Relaxed point defects in ScNbO4 (P2/c)

Each is one defect in a periodic cell, named by the atoms that it adds and removes. Nearby atoms may have rearranged, and its site needn't be the most stable one. Unless it was free, the lattice is the bulk crystal's, which may come from another functional.

F in place of one O atom (FNb16O63Sc16, charge -1), loosely relaxed in r2SCAN:
96
Lattice="9.6428 -5.6885 -0.0169 -9.6428 -5.6885 0.0169 0.1746 -5.6885 -10.1837" pbc="T T T"
O -3.301 -14.808 -9.853
O 1.486 -14.811 -9.896
O -3.309 -9.119 -9.831
O 1.506 -9.134 -9.834
O -3.548 -11.996 -9.726
O 1.294 -12.04 -9.682
O 6.12 -11.994 -9.73
O 1.298 -6.294 -9.693
Sc 4.929 -10.283 -8.977
Sc 0.131 -15.988 -8.929
Nb 2.621 -13.212 -8.898
Nb -2.305 -13.147 -8.913
Sc 0.159 -10.37 -8.91
Sc -4.712 -10.321 -8.896
Nb -2.237 -7.459 -8.931
Nb 2.567 -7.473 -8.91
O -5.844 -11.98 -8.072
O -1.025 -11.99 -8.102
O 3.828 -11.962 -8.139
O -0.971 -6.302 -8.102
O -6.037 -9.092 -8.004
O -1.185 -9.116 -7.961
O 3.601 -9.104 -7.956
O -1.192 -14.784 -7.939
O 1.466 -13.64 -7.283
O 6.098 -10.657 -7.266
O -3.304 -7.912 -7.316
O 1.47 -7.907 -7.299
O 6.273 -7.894 -7.319
O -3.584 -10.725 -7.17
O 1.245 -10.745 -7.169
F 1.227 -5.033 -7.161
Sc 0.079 -12.422 -6.379
Nb -2.294 -9.584 -6.381
Nb 2.506 -9.578 -6.364
Nb 7.342 -9.547 -6.354
Sc 4.894 -6.681 -6.363
Sc -4.595 -6.595 -6.439
Sc 0.07 -6.762 -6.347
Nb -7.018 -9.275 -6.107
O -1.051 -10.76 -5.562
O 3.809 -10.704 -5.596
O -1.064 -5.085 -5.577
O -5.874 -10.697 -5.512
O -5.815 -7.806 -5.459
O -1.244 -7.961 -5.403
O 3.548 -7.912 -5.423
O 8.351 -7.92 -5.43
O -3.368 -9.157 -4.756
O 1.42 -9.139 -4.764
O 6.236 -9.144 -4.76
O 1.204 -12.035 -4.672
O 1.216 -3.499 -4.667
O -3.544 -6.293 -4.648
O 1.179 -6.341 -4.643
O 6.017 -6.327 -4.63
Nb -7.202 -7.64 -3.959
Sc -4.742 -10.35 -3.794
Sc 0.069 -10.39 -3.839
Sc 4.828 -10.424 -3.801
Nb -2.375 -7.512 -3.805
Nb 2.467 -7.473 -3.825
Nb 7.262 -7.5 -3.805
Sc -0.028 -4.746 -3.777
O -1.086 -12.039 -3.001
O -1.106 -6.393 -2.953
O -5.889 -6.33 -3.01
O 3.734 -6.32 -3.017
O -6.135 -9.158 -2.889
O -1.294 -9.172 -2.864
O 3.51 -9.123 -2.887
O -1.339 -3.464 -2.851
O -3.463 -7.966 -2.225
O 1.375 -7.942 -2.231
O 6.184 -7.936 -2.203
O 1.145 -10.752 -2.094
O -3.668 -5.069 -2.059
O 1.146 -5.089 -2.066
O 6.001 -5.073 -2.08
O 1.421 -2.236 -2.126
Nb -2.377 -9.586 -1.268
Nb 2.416 -9.599 -1.303
Sc -4.879 -6.727 -1.323
Sc 4.822 -6.699 -1.272
Nb 2.367 -3.859 -1.298
Sc 0.052 -1.047 -1.274
Sc 0.042 -6.76 -1.22
Nb -2.413 -3.916 -1.245
O -1.134 -5.072 -0.453
O 3.683 -5.035 -0.504
O -1.127 -10.754 -0.438
O 3.471 -7.935 -0.354
O -5.977 -5.056 -0.44
O -1.353 -7.947 -0.315
O -1.334 -2.254 -0.328
O 3.507 -2.273 -0.28

F in place of one O atom (FNb16O63Sc16, atomic moments summing to 0.9 μB), loosely relaxed in r2SCAN:
96
Lattice="9.6428 -5.6885 -0.0169 -9.6428 -5.6885 0.0169 0.1746 -5.6885 -10.1837" pbc="T T T"
O -3.314 -14.816 -9.861
O 1.495 -14.811 -9.902
O -3.302 -9.125 -9.862
O 1.517 -9.136 -9.86
O -3.519 -12.006 -9.727
O 1.3 -12.015 -9.733
O 6.127 -12.006 -9.738
O 1.29 -6.3 -9.713
Sc 0.124 -16.004 -8.972
Nb -2.259 -13.162 -8.911
Nb 2.581 -13.195 -8.927
Sc 0.153 -10.354 -8.919
Sc -4.683 -10.333 -8.917
Sc 4.966 -10.34 -8.923
Nb -2.254 -7.48 -8.907
Nb 2.559 -7.482 -8.929
O -5.828 -12.009 -8.104
O -0.994 -12.008 -8.097
O 3.825 -12 -8.106
O -0.982 -6.314 -8.101
O -1.202 -14.82 -7.969
O -6.013 -9.115 -8.024
O -1.2 -9.124 -7.951
O 3.612 -9.124 -7.966
O 1.467 -13.65 -7.333
O -3.343 -7.936 -7.306
O 1.474 -7.921 -7.32
O 6.295 -7.947 -7.337
O -3.559 -10.763 -7.193
O 6.082 -10.751 -7.196
O 1.257 -10.749 -7.187
F 1.219 -5.073 -7.204
Sc 0.124 -12.426 -6.366
Nb -2.314 -9.606 -6.369
Nb 2.519 -9.589 -6.374
Nb 7.348 -9.585 -6.385
Sc 0.07 -6.788 -6.351
Sc -4.698 -6.705 -6.373
Sc 4.92 -6.733 -6.387
Nb -6.998 -9.435 -6.249
O -5.823 -10.777 -5.573
O -1.046 -10.761 -5.559
O 3.781 -10.751 -5.563
O -1.022 -5.071 -5.584
O -1.255 -7.96 -5.401
O 3.574 -7.949 -5.422
O 8.388 -7.943 -5.439
O -6.025 -7.925 -5.329
O -3.396 -9.138 -4.768
O 1.41 -9.108 -4.794
O 6.256 -9.136 -4.789
O -8.263 -9.057 -4.717
O 1.221 -6.298 -4.679
O 1.204 -11.969 -4.641
O -3.604 -6.313 -4.629
O 6.034 -6.325 -4.648
Sc -4.772 -10.347 -3.827
Sc 0.057 -10.33 -3.834
Sc 4.887 -10.337 -3.832
Nb -2.356 -7.483 -3.811
Nb 2.47 -7.464 -3.845
Nb 7.3 -7.481 -3.841
Sc 0.07 -4.644 -3.843
Nb -7.211 -7.448 -3.749
O -1.087 -12.002 -3.009
O -5.906 -6.297 -2.987
O -1.083 -6.323 -3.02
O 3.735 -6.315 -3.018
O -6.138 -9.128 -2.855
O -1.308 -9.127 -2.863
O 3.519 -9.125 -2.897
O -1.293 -3.44 -2.87
O 1.375 -7.937 -2.258
O -3.449 -7.941 -2.217
O 6.206 -7.942 -2.243
O 1.377 -2.234 -2.179
O 1.162 -10.752 -2.101
O -3.65 -5.063 -2.084
O 1.166 -5.063 -2.103
O 5.979 -5.062 -2.106
Nb -2.414 -9.581 -1.279
Nb 2.433 -9.586 -1.303
Sc -4.807 -6.721 -1.261
Sc 0.025 -6.733 -1.276
Sc 4.849 -6.732 -1.29
Nb -2.388 -3.9 -1.274
Nb 2.432 -3.918 -1.276
Sc 0.002 -1.025 -1.268
O -1.14 -10.749 -0.463
O -5.957 -5.064 -0.468
O -1.128 -5.07 -0.468
O 3.696 -5.075 -0.466
O 3.477 -7.938 -0.363
O -1.341 -7.947 -0.322
O -1.334 -2.254 -0.317
O 3.485 -2.26 -0.334

F in place of one O atom (FNb16O63Sc16, charge -3), loosely relaxed in r2SCAN:
96
Lattice="9.6428 -5.6885 -0.0169 -9.6428 -5.6885 0.0169 0.1746 -5.6885 -10.1837" pbc="T T T"
O -3.318 -9.1 -9.878
O 1.525 -9.12 -9.873
F 1.428 -14.861 -9.765
O -3.321 -14.808 -9.824
O -3.523 -11.992 -9.696
O 6.106 -12.027 -9.724
O 1.289 -6.318 -9.719
O 1.24 -11.994 -9.622
Sc -4.742 -10.314 -8.99
Sc 0.082 -16.152 -8.858
Nb -2.268 -13.138 -8.875
Sc 4.998 -10.351 -8.924
Nb -2.254 -7.498 -8.916
Nb 2.574 -7.48 -8.935
Nb 2.592 -13.125 -8.844
Sc 0.204 -10.292 -8.827
O -5.826 -11.993 -8.097
O -1.006 -11.987 -8.06
O 3.848 -11.981 -8.092
O -1.194 -14.82 -7.978
O -1.224 -9.131 -7.952
O 3.64 -9.129 -8.027
O -0.999 -6.347 -8.044
O -6.073 -9.115 -7.949
O 1.454 -7.979 -7.386
O 1.45 -13.641 -7.285
O -3.359 -7.967 -7.311
O 6.297 -7.949 -7.309
O -3.574 -10.755 -7.202
O 6.121 -10.764 -7.205
O 1.26 -5.098 -7.182
O 1.292 -10.732 -7.132
Sc 0.144 -12.361 -6.352
Nb -2.331 -9.618 -6.35
Nb 7.384 -9.604 -6.391
Sc -4.692 -6.769 -6.358
Sc 4.906 -6.725 -6.376
Nb -7.146 -9.611 -6.335
Nb 2.617 -9.523 -6.338
Sc 0.201 -6.797 -6.254
O 3.869 -10.802 -5.626
O -5.841 -10.735 -5.559
O -1.011 -5.081 -5.567
O -1.037 -10.75 -5.539
O 3.56 -7.932 -5.525
O -1.217 -13.622 -5.441
O -6.079 -7.954 -5.424
O -1.242 -7.979 -5.386
O -3.41 -9.181 -4.751
O 6.312 -9.154 -4.801
O 1.421 -9.129 -4.791
O -8.218 -9.132 -4.745
O -3.546 -6.41 -4.691
O 6.054 -6.349 -4.654
O 1.242 -11.997 -4.617
O 1.174 -6.348 -4.578
Sc 5.019 -10.465 -3.911
Sc -4.781 -10.432 -3.786
Sc 0.115 -10.328 -3.785
Nb -7.152 -7.497 -3.809
Nb -2.315 -7.54 -3.773
Nb 7.337 -7.5 -3.848
Sc 0.13 -4.772 -3.839
Nb 2.486 -7.747 -3.593
O -1.071 -12.005 -3.029
O 3.798 -9.261 -3.049
O -5.847 -6.373 -3.046
O -1.14 -6.304 -2.967
O 3.777 -6.334 -3.019
O -6.119 -9.158 -2.875
O -1.323 -9.166 -2.864
O -1.267 -3.447 -2.888
O -3.45 -7.938 -2.187
O 6.241 -7.911 -2.233
O 1.403 -2.23 -2.221
O 1.137 -10.719 -2.07
O 1.123 -7.833 -2.059
O -3.562 -5.082 -2.096
O 5.977 -5.07 -2.045
O 1.142 -5.017 -2.035
Nb 2.469 -9.326 -1.552
Nb -2.424 -9.564 -1.252
Sc 4.784 -6.757 -1.311
Nb -2.369 -3.853 -1.292
Nb 2.45 -3.891 -1.278
Sc 0.068 -0.958 -1.303
Sc -4.844 -6.613 -1.236
Sc -0.059 -6.606 -1.165
O -5.884 -5.027 -0.504
O -1.145 -10.731 -0.439
O 3.677 -5.085 -0.447
O -1.143 -4.959 -0.363
O 3.49 -2.251 -0.354
O 3.415 -7.953 -0.281
O -1.377 -7.915 -0.287
O -1.323 -2.195 -0.327

F in place of one O atom (FNb16O63Sc16, charge -2, atomic moments summing to 0.9 μB), loosely relaxed in r2SCAN:
96
Lattice="9.6428 -5.6885 -0.0169 -9.6428 -5.6885 0.0169 0.1746 -5.6885 -10.1837" pbc="T T T"
O -3.321 -9.091 -9.882
O 1.525 -9.126 -9.869
F 1.436 -14.863 -9.768
O -3.315 -14.807 -9.826
O -3.523 -11.993 -9.698
O 6.121 -12.013 -9.709
O 1.291 -6.312 -9.726
O 1.26 -12.008 -9.646
Sc -4.734 -10.322 -8.991
Sc 0.084 -16.145 -8.857
Nb -2.266 -13.138 -8.878
Sc 5.001 -10.336 -8.912
Nb -2.243 -7.502 -8.911
Nb 2.562 -7.478 -8.931
Nb 2.595 -13.123 -8.844
Sc 0.2 -10.299 -8.834
O -5.832 -11.998 -8.096
O -0.996 -11.991 -8.07
O 3.847 -11.978 -8.089
O -1.194 -14.82 -7.974
O -6.068 -9.116 -7.96
O -1.228 -9.135 -7.954
O 3.634 -9.128 -8.009
O -0.995 -6.347 -8.048
O 1.449 -7.975 -7.376
O 1.457 -13.636 -7.297
O -3.356 -7.964 -7.31
O 6.296 -7.949 -7.315
O -3.579 -10.756 -7.198
O 6.112 -10.761 -7.192
O 1.263 -5.09 -7.183
O 1.291 -10.732 -7.136
Sc 0.138 -12.373 -6.357
Nb -2.34 -9.617 -6.354
Nb 7.383 -9.603 -6.387
Sc -4.688 -6.765 -6.354
Sc 4.903 -6.733 -6.378
Nb -7.138 -9.611 -6.339
Nb 2.612 -9.532 -6.339
Sc 0.192 -6.788 -6.256
O 3.849 -10.789 -5.605
O -5.845 -10.742 -5.553
O -1.011 -5.079 -5.564
O -1.048 -10.761 -5.55
O 3.547 -7.932 -5.519
O -1.224 -13.622 -5.44
O -6.077 -7.95 -5.425
O -1.24 -7.986 -5.381
O -3.415 -9.178 -4.754
O -8.215 -9.131 -4.755
O 1.435 -9.145 -4.766
O 6.306 -9.149 -4.795
O -3.552 -6.399 -4.682
O 6.045 -6.349 -4.651
O 1.229 -12.005 -4.619
O 1.184 -6.344 -4.584
Sc 5.021 -10.457 -3.895
Nb 7.331 -7.497 -3.85
Sc -4.778 -10.421 -3.788
Sc 0.08 -10.335 -3.811
Nb -7.154 -7.493 -3.811
Nb -2.318 -7.536 -3.776
Sc 0.13 -4.759 -3.836
Nb 2.494 -7.704 -3.612
O -1.072 -12.006 -3.022
O 3.782 -9.238 -3.032
O -5.852 -6.367 -3.044
O -1.135 -6.305 -2.973
O 3.772 -6.347 -2.984
O -6.124 -9.161 -2.876
O -1.33 -9.169 -2.863
O -1.268 -3.445 -2.885
O -3.449 -7.941 -2.189
O 6.244 -7.909 -2.229
O 1.409 -2.23 -2.219
O 1.145 -10.712 -2.097
O 1.133 -7.862 -2.095
O -3.567 -5.081 -2.092
O 5.981 -5.069 -2.055
O 1.148 -5.024 -2.036
Nb 2.464 -9.358 -1.539
Sc 4.828 -6.743 -1.276
Nb -2.365 -3.859 -1.29
Nb 2.453 -3.895 -1.274
Sc 0.065 -0.969 -1.303
Nb -2.42 -9.566 -1.248
Sc -4.845 -6.625 -1.237
Sc -0.055 -6.619 -1.183
O -5.892 -5.024 -0.503
O -1.14 -10.731 -0.442
O 3.693 -5.075 -0.443
O -1.138 -4.974 -0.372
O -1.371 -7.919 -0.293
O 3.401 -7.938 -0.307
O 3.488 -2.252 -0.343
O -1.319 -2.199 -0.323

F in place of one O atom (FNb40O159Sc40, charge +1), loosely relaxed in r2SCAN:
240
Lattice="-14.5516 0 5.1172 -9.5555 -11.3771 -5.075 9.5555 -11.3771 5.075" pbc="T T T"
Nb -7.168 -13.165 -3.804
Sc -9.665 -10.427 -3.755
O -10.739 -12.026 -2.963
O -5.908 -11.998 -2.993
O -6.117 -14.81 -2.851
O -6.166 -9.128 -2.904
O -10.944 -9.137 -2.839
O -8.265 -13.633 -2.213
O -8.272 -7.945 -2.239
O -13.3 -10.756 -2.062
O -8.487 -10.764 -2.069
Sc -4.801 -18.111 -1.267
Nb -7.208 -15.28 -1.256
Nb -2.392 -15.282 -1.267
Sc -4.8 -12.425 -1.266
Nb -7.225 -9.6 -1.262
Nb -2.392 -9.591 -1.263
Sc -9.632 -6.734 -1.254
Nb -12.031 -15.287 -1.244
Sc -14.446 -12.42 -1.242
Sc -9.621 -12.445 -1.228
Nb -12.044 -9.596 -1.237
Sc -4.764 -6.721 -1.222
O -1.121 -16.446 -0.463
O -1.128 -10.751 -0.457
O -5.951 -10.745 -0.46
O -1.122 -5.062 -0.454
O -10.775 -16.451 -0.427
O -5.946 -16.443 -0.448
O -15.597 -10.752 -0.427
O -10.774 -10.759 -0.438
O -20.424 -10.738 -0.42
O -5.936 -5.063 -0.442
O -6.155 -19.32 -0.304
O -1.321 -19.327 -0.311
O -15.807 -13.631 -0.287
O -10.987 -13.642 -0.291
O -6.162 -13.629 -0.307
O -1.34 -13.633 -0.318
O -15.811 -7.941 -0.287
O -10.987 -7.945 -0.297
O -6.169 -7.938 -0.333
O -1.34 -7.941 -0.315
O -1.333 -2.253 -0.31
O -3.479 -20.506 0.32
O -13.132 -14.813 0.343
O -8.31 -14.811 0.333
O -3.485 -14.816 0.324
O -17.969 -9.116 0.342
O -13.137 -9.123 0.345
O -8.314 -9.124 0.315
O -3.489 -9.118 0.325
O -3.48 -3.434 0.323
O -8.514 -17.69 0.478
O -3.691 -17.696 0.463
O -22.986 -11.994 0.51
O -18.167 -11.999 0.49
O -13.341 -12.003 0.486
O -8.513 -12 0.48
O -3.697 -12.002 0.463
O -13.339 -6.314 0.482
O -8.519 -6.317 0.468
O -3.682 -6.304 0.485
Sc -4.845 -21.71 1.281
Nb -7.255 -18.856 1.288
Nb -2.432 -18.859 1.274
Nb 2.437 -18.792 1.332
Sc -14.503 -16.003 1.297
Sc -9.659 -16.027 1.296
Sc -4.841 -16.03 1.281
Sc -0.024 -16.035 1.273
Nb -16.901 -13.159 1.304
Nb -12.083 -13.166 1.3
Nb -7.251 -13.164 1.289
Nb -2.435 -13.166 1.273
Sc -19.303 -10.338 1.314
Sc -14.492 -10.336 1.305
Sc -9.671 -10.337 1.292
Sc -4.842 -10.337 1.28
Sc -0.017 -10.337 1.273
Nb -16.899 -7.474 1.308
Nb -12.076 -7.473 1.299
Nb -7.255 -7.476 1.275
Nb -2.421 -7.479 1.288
Sc -9.665 -4.645 1.288
Sc -4.84 -4.637 1.288
Sc -0.019 -4.642 1.276
Nb -7.234 -1.804 1.286
Nb -2.458 -1.811 1.274
O -15.632 -17.688 2.1
O -10.813 -17.712 2.116
O -5.993 -17.694 2.1
O -1.173 -17.696 2.09
O 3.661 -17.645 2.115
O -15.64 -12 2.117
O -10.813 -12.008 2.106
O -5.988 -12.003 2.099
O -1.17 -12.004 2.08
O 3.653 -12.002 2.076
O -15.639 -6.311 2.118
O -10.814 -6.31 2.105
O -5.995 -6.311 2.083
O -1.163 -6.314 2.094
O 3.651 -6.312 2.079
O -5.991 -0.627 2.096
O -6.209 -20.505 2.243
O -6.202 -14.818 2.236
O -1.377 -14.816 2.228
O 3.451 -14.809 2.226
O -11.028 -9.126 2.246
O -6.205 -9.125 2.226
O -1.38 -9.126 2.234
O 3.45 -9.122 2.217
O -11.021 -3.433 2.25
O -6.204 -3.436 2.242
O -1.387 -3.445 2.238
O -15.852 -14.806 2.257
O -11.025 -14.823 2.252
O -15.856 -9.122 2.255
O -13.13 -19.321 2.897
O -8.356 -19.316 2.882
O -3.529 -19.324 2.867
O -17.996 -13.633 2.894
O -13.17 -13.638 2.893
O -8.347 -13.636 2.878
O -3.524 -13.632 2.871
O 1.3 -13.644 2.858
O -18.005 -7.943 2.895
O -13.173 -7.942 2.888
O -8.348 -7.944 2.868
O -3.527 -7.944 2.876
O 1.301 -7.943 2.858
O -8.351 -2.259 2.872
O -3.541 -2.265 2.869
O -8.559 -22.14 3.019
O 1.101 -16.463 2.989
O -18.202 -16.443 3.034
O -13.381 -16.447 3.019
O -8.568 -16.448 3.036
O -3.739 -16.445 3.013
O -18.208 -10.751 3.039
O -13.383 -10.756 3.029
O -8.559 -10.755 3.018
O 1.089 -10.759 3
O -3.737 -10.749 3.014
O -18.191 -5.06 3.039
O -13.381 -5.063 3.027
O -8.561 -5.067 3.016
O -3.741 -5.067 3.016
O 1.084 -5.063 3.005
Nb -12.011 -20.959 3.699
Nb -7.305 -20.968 3.835
Sc -14.538 -18.101 3.828
Sc -4.886 -18.114 3.828
Nb -12.117 -15.292 3.843
Nb -7.291 -15.283 3.827
Nb -2.476 -15.282 3.818
Nb 2.351 -15.29 3.811
Sc -14.532 -12.422 3.844
Sc -9.706 -12.425 3.835
Sc -4.881 -12.42 3.83
Sc -0.066 -12.439 3.796
Sc 4.758 -12.421 3.803
Nb -12.12 -9.595 3.84
Nb -7.297 -9.592 3.824
Nb -2.472 -9.596 3.826
Nb 2.356 -9.593 3.801
Sc -14.528 -6.73 3.847
Sc -9.709 -6.733 3.831
Sc -4.904 -6.729 3.805
Sc -0.051 -6.728 3.818
Nb -16.923 -3.898 3.842
Nb -12.12 -3.902 3.84
Nb -7.309 -3.903 3.836
Sc -9.702 -1.058 3.834
Sc -9.708 -18.107 3.851
O -6.036 -16.445 4.645
O -1.21 -16.443 4.63
O -10.857 -10.758 4.649
O -1.206 -10.761 4.623
O 3.613 -10.755 4.623
O 8.422 -10.762 4.623
O -6.032 -10.749 4.642
O -6.041 -5.063 4.639
O -10.866 -16.462 4.674
O -10.858 -5.063 4.651
O -11.148 -19.353 4.799
O -11.061 -13.644 4.795
O -6.239 -13.631 4.784
O -1.42 -13.635 4.777
O 3.409 -13.641 4.769
O -11.068 -7.942 4.79
O -6.244 -7.941 4.779
O -1.436 -7.924 4.765
O -11.07 -2.248 4.796
F -13.299 -20.553 5.434
O -13.209 -14.83 5.436
O -8.381 -14.802 5.42
O -3.567 -14.813 5.415
O 1.26 -14.826 5.402
O -13.212 -9.126 5.433
O -8.389 -9.123 5.419
O -3.555 -9.119 5.437
O 1.259 -9.127 5.397
O -13.215 -3.431 5.432
O -8.4 -3.432 5.423
O 1.051 -12.03 5.526
O 5.859 -12.006 5.542
O -3.791 -6.288 5.539
O -13.43 -17.743 5.57
O -8.619 -17.692 5.579
O -13.424 -12.01 5.573
O -8.597 -12 5.562
O -3.777 -11.996 5.564
O -13.424 -6.309 5.574
O -8.604 -6.312 5.561
Sc -0.037 -10.404 6.315
Nb -2.537 -7.437 6.327
Sc -9.726 -15.988 6.381
Sc -4.926 -16.024 6.37
Nb -12.158 -13.169 6.383
Nb -7.33 -13.155 6.374
Nb -2.516 -13.167 6.366
Sc -9.749 -10.337 6.374
Sc -4.936 -10.336 6.371
Nb -12.161 -7.472 6.381
Nb -7.344 -7.474 6.37
Sc -9.756 -4.646 6.383
O -6.067 -11.996 7.194
O -1.259 -11.997 7.188
O -6.28 -14.808 7.329
O -1.415 -9.159 7.263
O -6.28 -9.118 7.332
O -8.428 -13.629 7.964
O -3.61 -13.623 7.962
O -8.429 -7.941 7.97
O -8.642 -10.753 8.106
O -3.816 -10.723 8.126
Sc -4.968 -12.42 8.925
Nb -7.384 -9.589 8.917

One interstitial O atom (Nb8O33Sc8), relaxed in r2SCAN with the lattice free:
49
Lattice="4.7162 5.6051 5.0608 4.7992 -5.7475 5.1448 -9.3386 0.2158 -20.4293" pbc="T T T"
O -5.647 0.718 -15.782
O -5.906 -2.1 -15.616
Sc -4.551 1.163 -14.047
O -3.878 -2.28 -13.006
O -3.254 3.537 -12.52
O -3.464 0.743 -12.329
O -2.872 -1.934 -12.011
Sc -4.658 -0.868 -11.504
Nb -2.177 1.887 -11.52
Nb -2.09 -3.901 -11.408
O -0.942 0.72 -10.709
O -1.059 -2.229 -10.472
O -3.345 2.313 -9.976
O -3.516 -0.571 -9.712
Nb -2.24 -1.722 -8.955
Nb -2.341 3.949 -8.974
Sc 0.192 1.14 -8.936
O -0.966 -0.58 -8.164
O -1.107 5.134 -8.185
O -1.37 2.219 -8.082
O -1.121 -3.359 -7.946
O 1.291 0.67 -7.195
Sc 0.142 -1.026 -6.443
O -1.019 0.691 -5.638
O -1.248 -2.18 -5.417
O 1.512 2.178 -4.791
O 1.24 -0.657 -4.691
Sc 0.06 1.019 -3.861
O -1.043 -0.651 -3.079
O 1.386 -2.258 -2.252
O 1.436 3.407 -2.303
O 1.2 0.609 -2.139
Nb 2.489 1.727 -1.367
Nb 2.505 -3.928 -1.276
Sc 0.022 -1.032 -1.298
O 3.74 0.614 -0.486
O 3.517 -2.266 -0.357
O 1.376 2.183 0.169
O 1.171 -0.66 0.46
Nb 2.407 -1.829 1.248
Nb 2.366 3.814 1.175
Sc 4.839 0.979 1.279
O 3.696 -0.721 2.074
O 3.354 2.131 2.201
O 3.508 -3.495 2.254
O 5.917 0.55 3.019
Sc 4.829 -1.171 3.795
O 6.142 2.13 5.394
O 5.978 -0.718 5.522

One O vacancy (Nb16O63Sc16, charge -2, atomic moments summing to 1.8 μB), loosely relaxed in r2SCAN:
95
Lattice="9.6428 -5.6885 -0.0169 -9.6428 -5.6885 0.0169 0.1746 -5.6885 -10.1837" pbc="T T T"
O -3.313 -14.812 -9.856
O 1.503 -14.799 -9.904
O -3.29 -9.113 -9.843
O 1.493 -9.092 -9.833
O 1.296 -6.275 -9.779
O -3.507 -12 -9.72
O 1.303 -12.009 -9.708
O 6.135 -11.987 -9.729
Sc 0.214 -16.025 -8.879
Nb -2.254 -13.179 -8.912
Nb 2.565 -13.215 -8.901
Sc 0.167 -10.35 -8.91
Sc -4.655 -10.33 -8.891
Sc 4.956 -10.339 -8.916
Nb -2.231 -7.462 -8.905
Nb 2.515 -7.422 -8.839
O -5.759 -12.013 -8.094
O -0.991 -12.01 -8.098
O 3.831 -12.006 -8.113
O -0.944 -6.306 -8.09
O -1.194 -14.823 -7.963
O -6.058 -9.169 -7.988
O -1.192 -9.119 -7.957
O 3.598 -9.121 -7.956
O 1.426 -13.692 -7.35
O 1.438 -7.957 -7.274
O -3.341 -7.935 -7.316
O 6.3 -7.944 -7.329
O 1.264 -10.775 -7.176
O 6.064 -10.756 -7.189
O -3.545 -10.747 -7.168
Sc 0.112 -12.44 -6.372
Nb -7.225 -9.704 -6.397
Nb -2.289 -9.576 -6.36
Nb 2.53 -9.606 -6.368
Nb 7.338 -9.585 -6.385
Sc -4.724 -6.746 -6.368
Sc 4.94 -6.723 -6.355
Sc 0.119 -6.708 -6.345
O -5.846 -10.825 -5.564
O -1.034 -10.758 -5.565
O 3.785 -10.773 -5.551
O -1.022 -5.054 -5.557
O 3.589 -7.972 -5.425
O -6.071 -7.947 -5.417
O -1.244 -7.943 -5.399
O 8.383 -7.936 -5.435
O -8.262 -9.119 -4.767
O -3.397 -9.127 -4.763
O 1.431 -9.13 -4.771
O 6.246 -9.136 -4.768
O 1.211 -12 -4.65
O 1.246 -6.296 -4.65
O -3.6 -6.323 -4.633
O 6.042 -6.316 -4.629
Sc -4.796 -10.341 -3.851
Nb -7.151 -7.501 -3.858
Sc 4.893 -10.364 -3.823
Sc 0.065 -10.346 -3.836
Nb -2.349 -7.487 -3.803
Nb 2.495 -7.48 -3.836
Nb 7.298 -7.494 -3.827
Sc 0.086 -4.65 -3.817
O -1.079 -12.001 -3.015
O -5.903 -6.324 -2.988
O -1.068 -6.33 -3.007
O 3.75 -6.318 -3.005
O -6.115 -9.117 -2.864
O -1.299 -9.138 -2.87
O 3.54 -9.132 -2.883
O -1.295 -3.442 -2.863
O -3.439 -7.928 -2.209
O 1.398 -7.927 -2.234
O 6.202 -7.933 -2.217
O 1.378 -2.239 -2.246
O 1.171 -10.731 -2.114
O -3.649 -5.062 -2.072
O 1.165 -5.04 -2.063
O 5.986 -5.045 -2.11
Nb -2.385 -9.593 -1.267
Nb 2.447 -9.583 -1.288
Sc 0.05 -6.714 -1.265
Sc 4.842 -6.699 -1.274
Nb -2.389 -3.89 -1.263
Nb 2.427 -3.833 -1.254
Sc 0.04 -1.022 -1.286
Sc -4.827 -6.734 -1.246
O -1.118 -5.054 -0.455
O 3.701 -5.035 -0.474
O -1.12 -10.734 -0.444
O -5.933 -5.049 -0.446
O -1.334 -7.93 -0.332
O 3.495 -7.935 -0.34
O -1.332 -2.234 -0.325
O 3.445 -2.214 -0.312
